Relaxed structures: Immm Na2PtO2(001) on Cmcm YBO3(100)

4 cells of Na2PtO2(001) on 1 of YBO3(100), with [100] along [010]; the film is strained by +3.9% and −2.9% in the plane and −0.7% along its normal. The learned potential PET-MAD placed the film on the substrate, for up to three pairs of terminations. DFT then relaxed up to 6 Å on each side of the interface, with the rest of the substrate held and the rest of the film rigid, and the same atoms of each slab alone.

The interface (24 B, 32 Na, 104 O, 16 Pt and 24 Y atoms), relaxed in r2SCAN+rVV10:
200
Lattice="6.5191 0 0 0 8.8158 0 0 0 53.76" pbc="T T F"
O 2.041 0.922 6.925
O 2.041 3.487 6.927
O 4.481 5.329 6.924
O 4.48 7.894 6.923
Y -0.001 0 7.254
Y 0.003 4.41 7.254
B 1.791 2.205 7.49
B 4.728 6.612 7.488
O 0.221 2.204 7.665
O 6.301 6.612 7.665
Y 3.259 0 8.719
Y 3.26 4.408 8.722
O 2.461 2.203 8.868
O 4.06 6.611 8.866
O 5.298 0.928 8.957
B 5.988 2.205 8.962
O 5.303 3.486 8.959
O 1.223 5.336 8.96
B 0.532 6.613 8.963
O 1.217 7.893 8.96
O 0.357 2.203 10.138
O 6.162 6.61 10.138
B 1.883 2.203 10.264
B 4.636 6.611 10.264
Y 0 0 10.884
O 2.224 0.961 10.887
O 2.225 3.446 10.885
Y 0 4.407 10.884
O 4.294 5.369 10.887
O 4.295 7.854 10.886
Y 3.26 0 12.642
O 5.487 0.953 12.585
O 5.487 3.455 12.585
Y 3.26 4.408 12.642
O 1.032 5.361 12.585
O 1.032 7.862 12.585
B 5.127 2.204 13.203
B 1.392 6.612 13.203
O 3.627 2.204 13.339
O 2.892 6.612 13.339
Y 0 0 14.569
O 2.052 0.935 14.569
B 2.76 2.204 14.569
O 5.753 2.204 14.569
O 2.052 3.472 14.569
Y 0 4.408 14.569
O 4.467 5.343 14.569
O 0.766 6.612 14.569
B 3.759 6.612 14.569
O 4.467 7.88 14.569
O 3.627 2.204 15.799
O 2.892 6.612 15.799
B 5.127 2.204 15.935
B 1.392 6.612 15.935
Y 3.26 0 16.496
Y 3.26 4.408 16.496
O 5.487 0.953 16.553
O 5.487 3.455 16.553
O 1.032 5.361 16.553
O 1.032 7.862 16.553
O 2.228 0.953 18.239
O 2.228 3.455 18.239
O 4.291 5.361 18.239
O 4.291 7.862 18.239
Y 0 0 18.296
Y 0 4.408 18.296
B 1.868 2.204 18.858
B 4.651 6.612 18.858
O 0.368 2.204 18.993
O 6.152 6.612 18.993
Y 3.26 0 20.223
O 5.312 0.935 20.223
O 2.494 2.204 20.223
B 6.02 2.204 20.223
O 5.312 3.472 20.223
Y 3.26 4.408 20.223
O 1.207 5.343 20.223
B 0.499 6.612 20.223
O 4.026 6.612 20.223
O 1.207 7.88 20.223
O 0.368 2.204 21.454
O 6.152 6.612 21.454
B 1.868 2.204 21.589
B 4.651 6.612 21.589
Y 0 0 22.15
O 2.228 0.953 22.207
O 2.228 3.455 22.207
Y 0 4.408 22.15
O 4.291 5.361 22.207
O 4.291 7.862 22.207
O 5.463 0.956 23.88
O 5.463 3.451 23.879
Y 3.261 4.409 23.93
O 1.058 5.365 23.885
O 1.058 7.858 23.885
Y 3.26 8.815 23.93
B 5.121 2.204 24.497
B 1.403 6.612 24.503
O 3.6 2.203 24.658
O 2.923 6.612 24.67
O 2.034 0.931 25.875
B 2.719 2.203 25.856
O 5.715 2.204 25.861
O 2.034 3.475 25.874
O 4.492 5.342 25.881
O 0.811 6.612 25.873
B 3.807 6.612 25.866
O 4.493 7.881 25.881
Y 0.003 0.004 25.994
Y 0.004 4.404 25.995
O 3.511 2.204 27.138
B 5.063 2.203 27.215
B 1.46 6.611 27.22
O 3.018 6.612 27.156
Y 3.266 0.014 27.711
Y 3.268 4.392 27.709
O 5.376 0.953 27.818
O 5.378 3.453 27.817
O 1.147 5.372 27.843
O 1.145 7.849 27.845
Na 6.181 6.65 29.296
Na 6.39 2.232 29.518
Na 2.34 6.597 29.833
O 3.203 4.447 30.004
O 3.196 8.764 30.007
O 6.455 4.531 30.168
O 6.454 8.777 30.167
Na 3.324 2.194 30.363
Pt 1.538 4.377 31.363
Pt 4.852 4.406 31.359
Pt 1.534 8.79 31.371
Pt 4.845 8.764 31.363
O 3.194 4.282 32.635
O 6.459 4.344 32.644
O 3.192 8.764 32.646
O 6.451 8.766 32.649
Na 6.446 2.147 33.009
Na 3.216 6.532 33.008
Na 6.46 6.555 32.991
Na 3.192 2.12 33.161
Na 1.578 4.343 34.362
Na 4.819 4.342 34.359
Na 1.574 8.74 34.366
Na 4.818 8.742 34.364
O 1.559 2.135 34.758
O 4.835 2.135 34.759
O 1.567 6.542 34.751
O 4.83 6.541 34.751
Pt 3.199 2.134 36.031
Pt 6.458 2.134 36.031
Pt 3.199 6.542 36.031
Pt 6.458 6.542 36.031
O 1.568 2.134 37.313
O 4.828 2.134 37.313
O 1.568 6.542 37.313
O 4.828 6.542 37.313
Na 1.569 4.338 37.682
Na 4.829 4.338 37.682
Na 1.569 8.746 37.682
Na 4.829 8.746 37.682
Na 3.199 2.134 39.019
Na 6.458 2.134 39.019
Na 3.199 6.542 39.019
Na 6.458 6.542 39.019
O 3.198 4.338 39.389
O 6.457 4.338 39.389
O 3.198 8.746 39.389
O 6.457 8.746 39.389
Pt 1.569 4.338 40.672
Pt 4.828 4.338 40.672
Pt 1.569 8.746 40.672
Pt 4.828 8.746 40.672
O 3.198 4.338 41.955
O 6.458 4.338 41.955
O 3.198 8.746 41.955
O 6.458 8.746 41.955
Na 3.204 2.134 42.35
Na 6.463 2.134 42.35
Na 3.204 6.542 42.35
Na 6.463 6.542 42.35
Na 1.565 4.339 43.653
Na 4.824 4.339 43.653
Na 1.565 8.747 43.653
Na 4.824 8.747 43.653
O 1.573 2.136 44.085
O 4.833 2.136 44.085
O 1.573 6.543 44.085
O 4.833 6.543 44.085
Pt 3.202 2.135 45.368
Pt 6.462 2.135 45.368
Pt 3.202 6.543 45.368
Pt 6.462 6.543 45.368
O 1.573 2.146 46.627
O 4.833 2.146 46.627
O 1.573 6.553 46.627
O 4.833 6.553 46.627
Na 1.568 4.35 46.843
Na 4.827 4.35 46.843
Na 1.568 8.758 46.843
Na 4.827 8.758 46.843

The strained slab of Immm Na2PtO2(001) alone (32 Na, 32 O and 16 Pt atoms), relaxed in r2SCAN+rVV10:
80
Lattice="6.5191 0 0 0 8.8158 0 0 0 30.24" pbc="T T F"
Na 3.2 2.152 6.647
Na 6.458 2.151 6.659
Na 3.179 6.56 6.659
Na 6.439 6.559 6.652
O 3.206 4.356 6.849
O 6.465 4.356 6.849
O 3.202 8.765 6.848
O 6.462 8.763 6.849
Pt 1.575 4.347 8.117
Pt 4.835 4.347 8.117
Pt 1.572 8.755 8.117
Pt 4.832 8.755 8.116
O 3.206 4.336 9.405
O 6.465 4.335 9.405
O 3.202 8.744 9.404
O 6.462 8.744 9.404
Na 3.207 2.132 9.827
Na 6.467 2.132 9.83
Na 3.21 6.54 9.829
Na 6.47 6.54 9.828
Na 1.579 4.335 11.123
Na 4.838 4.335 11.123
Na 1.575 8.743 11.123
Na 4.834 8.743 11.123
O 1.577 2.131 11.529
O 4.837 2.131 11.529
O 1.577 6.539 11.529
O 4.837 6.539 11.529
Pt 3.207 2.128 12.805
Pt 6.466 2.128 12.805
Pt 3.207 6.536 12.805
Pt 6.466 6.536 12.805
O 1.577 2.128 14.087
O 4.836 2.128 14.087
O 1.577 6.536 14.087
O 4.836 6.536 14.087
Na 1.578 4.332 14.456
Na 4.837 4.332 14.456
Na 1.578 8.74 14.456
Na 4.837 8.74 14.456
Na 3.207 2.128 15.793
Na 6.467 2.128 15.793
Na 3.207 6.536 15.793
Na 6.467 6.536 15.793
O 3.206 4.332 16.163
O 6.466 4.332 16.163
O 3.206 8.739 16.163
O 6.466 8.739 16.163
Pt 1.577 4.332 17.446
Pt 4.837 4.332 17.446
Pt 1.577 8.74 17.446
Pt 4.837 8.74 17.446
O 3.207 4.332 18.728
O 6.466 4.332 18.728
O 3.207 8.74 18.728
O 6.466 8.74 18.728
Na 3.212 2.128 19.124
Na 6.472 2.128 19.124
Na 3.212 6.536 19.124
Na 6.472 6.536 19.124
Na 1.573 4.333 20.427
Na 4.833 4.333 20.427
Na 1.573 8.741 20.427
Na 4.833 8.741 20.427
O 1.582 2.129 20.858
O 4.841 2.129 20.858
O 1.582 6.537 20.858
O 4.841 6.537 20.858
Pt 3.211 2.129 22.142
Pt 6.47 2.129 22.142
Pt 3.211 6.537 22.142
Pt 6.47 6.537 22.142
O 1.582 2.139 23.401
O 4.841 2.139 23.401
O 1.582 6.547 23.401
O 4.841 6.547 23.401
Na 1.576 4.344 23.616
Na 4.836 4.344 23.616
Na 1.576 8.752 23.616
Na 4.836 8.752 23.616
